Relaxed surfaces of Fe2O3 (C2/m)

Miller indices refer to the conventional cell with roughly a = 12.4 Å, b = 3.1 Å, c = 5.9 Å, beta = 103.8°. A slab's termination, or an adsorbate's site, needn't be the most stable one. Unless it was free, the lattice is the bulk crystal's, which may come from another functional.

A (11-2) slab (20 Fe and 30 O atoms), relaxed in r2SCAN+U:
50
Lattice="6.4709 0 0 2.8618 8.04 0 0 0 24.8171" pbc="T T F"
O 7.31 2.52 7.967
O 8.499 6.205 8.009
O 6.173 4.921 8.099
O 4.899 7.65 8.111
Fe 1.59 4.324 8.238
O 4.353 0.834 8.308
O 3.436 3.386 8.283
Fe 6.682 6.887 8.348
Fe 2.483 1.509 8.369
Fe 5.499 3.149 8.423
Fe 3.496 6.831 9.045
O 6.547 0.257 10.145
O 1.572 4.268 10.179
Fe 4.704 0.815 10.318
O 2.74 1.636 10.309
O 5.209 2.822 10.297
O 4.003 5.564 10.345
O 6.806 7.013 10.256
Fe 3.379 3.677 10.366
Fe 7.233 5.544 11.277
Fe 1.353 0.945 11.357
O 4.808 1.036 12.292
Fe 4.003 5.783 12.319
O 7.307 2.439 12.395
O 3.547 3.724 12.359
O 8.602 6.213 12.423
Fe 5.436 2.868 12.498
O 5.892 4.927 12.458
O 4.63 7.616 12.525
Fe 2.205 3.108 13.54
Fe 8.086 7.707 13.46
O 5.435 3.087 14.472
Fe 6.059 4.974 14.451
O 4.229 5.83 14.52
O 6.698 7.016 14.508
Fe 4.735 7.837 14.499
O 2.632 1.639 14.561
O 7.867 4.384 14.638
O 6.5 0.354 14.672
Fe 5.942 1.821 15.772
Fe 3.94 5.503 16.394
Fe 6.955 7.143 16.448
Fe 2.757 1.765 16.469
O 6.002 5.266 16.534
O 5.085 7.818 16.509
Fe 7.848 4.327 16.579
O 4.54 1.001 16.706
O 3.265 3.731 16.718
O 0.939 2.446 16.808
O 8.599 6.131 16.85

A (100) slab (8 Fe and 12 O atoms), relaxed in r2SCAN+U:
20
Lattice="3.0709 0 0 0 5.9254 0 0 0 24.4655" pbc="T T F"
O 0 0.092 7.145
O 0 2.674 7.161
Fe 1.535 1.381 7.396
Fe 0 4.35 8
O 1.535 4.361 9.129
O 1.535 1.361 9.294
Fe 0 1.376 10.386
Fe 1.535 4.278 11.073
O 0 3.02 11.209
O 0 5.669 11.302
O 1.535 4.438 13.163
O 1.535 1.162 13.256
Fe 0 5.829 13.393
Fe 1.535 2.806 14.08
O 0 2.821 15.172
O 0 5.746 15.337
Fe 1.535 5.757 16.466
Fe 0 2.8 17.07
O 1.535 1.508 17.305
O 1.535 4.09 17.32

A (20-1) slab (12 Fe and 18 O atoms), relaxed in r2SCAN+U:
30
Lattice="3.0709 0 0 1.5354 7.5132 0 0 0 27.4977" pbc="T T F"
O 3.071 5.187 7.199
Fe 1.535 4.316 7.748
O 3.071 0.058 7.91
O 1.535 2.54 8.074
Fe 3.071 6.644 8.617
Fe 3.071 1.668 8.965
O 1.535 5.425 9.497
O 1.535 0.631 10.041
O 3.071 3.119 10.316
Fe 1.535 4.074 10.834
Fe 1.535 0.564 11.898
O 3.071 1.441 12.574
O 3.071 6.355 12.608
O 1.535 3.939 12.714
Fe 1.535 5.721 13.733
Fe 3.071 2.965 13.765
O 3.071 4.746 14.784
O 1.535 2.33 14.89
O 1.535 7.245 14.924
Fe 1.535 0.609 15.6
Fe 3.071 4.612 16.664
O 1.535 5.566 17.182
O 1.535 0.542 17.457
O 3.071 3.261 18.001
Fe 1.535 7.017 18.533
Fe 1.535 2.042 18.88
O 3.071 6.145 19.424
O 3.071 1.114 19.587
Fe 3.071 4.37 19.75
O 1.535 3.499 20.299

A (11-1) slab (16 Fe and 24 O atoms), relaxed in r2SCAN+U:
40
Lattice="6.4709 0 0 2.1331 6.3238 0 0 0 24.4007" pbc="T T F"
O 5.193 3.577 7.24
O 1.655 4.764 7.363
Fe 3.394 4.043 7.496
Fe 6.28 5.047 7.999
O 4.102 5.732 8.144
Fe 0.129 0.103 8.345
O 4.733 0.604 8.262
O 7.12 1.933 8.72
Fe 5.238 2.387 8.965
O 3.395 3.17 9.194
O 5.88 4.34 9.749
Fe 2.019 2.169 9.995
Fe 4.11 5.206 10.148
O 2.255 5.72 10.152
O 2.58 0.592 10.79
O 5.368 1.985 10.934
O 1.525 3.202 11.504
Fe 5.761 0.299 11.575
Fe 6.125 3.628 11.664
O 4.216 4.477 11.967
O 6.574 5.583 12.434
Fe 2.532 0.108 12.736
Fe 2.895 3.437 12.826
O 0.661 0.534 12.897
O 3.289 1.751 13.467
O 6.077 3.144 13.611
O 2.065 4.34 14.249
Fe 6.68 4.854 14.253
Fe 6.638 1.568 14.405
O 4.91 5.72 14.652
O 5.262 0.567 15.206
Fe 3.419 1.35 15.435
O 1.537 1.803 15.681
O 3.924 3.133 16.139
Fe 2.057 3.633 16.056
O 6.688 4.328 16.256
Fe 4.51 5.013 16.402
Fe 7.396 6.017 16.905
O 2.664 5.296 17.037
O 3.464 0.16 17.161

A (40-1) slab (16 Fe and 24 O atoms), relaxed in r2SCAN+U:
40
Lattice="3.0709 0 0 1.5354 11.9835 0 0 0 26.6324" pbc="T T F"
O 1.535 5.679 7.331
O 3.071 8.466 7.635
Fe 1.535 7.45 7.827
Fe 3.071 4.597 8.078
O 1.535 3.4 8.478
O 1.535 10.501 9.191
Fe 3.071 9.397 9.484
O 3.071 5.578 9.713
O 1.535 7.928 9.852
Fe 1.535 2.516 10.126
O 1.535 0.704 10.237
Fe 1.535 6.219 10.628
Fe 1.535 11.606 10.823
O 3.071 3.087 11.084
O 3.071 10.218 11.386
O 1.535 5.259 12.223
O 3.071 0.473 12.622
Fe 3.071 3.931 12.796
O 3.071 7.528 13.027
Fe 3.071 9.415 13.071
Fe 1.535 1.028 13.561
O 1.535 2.915 13.605
Fe 1.535 6.512 13.836
O 1.535 9.97 14.011
O 3.071 5.185 14.409
O 1.535 0.225 15.246
O 1.535 7.356 15.549
Fe 1.535 10.821 15.81
Fe 3.071 4.224 16.004
O 3.071 9.739 16.396
Fe 3.071 7.928 16.507
O 3.071 2.515 16.78
O 1.535 4.865 16.92
Fe 1.535 1.046 17.149
O 1.535 11.926 17.441
O 3.071 7.044 18.154
Fe 1.535 5.846 18.554
Fe 3.071 2.993 18.805
O 1.535 1.977 18.997
O 3.071 4.765 19.302
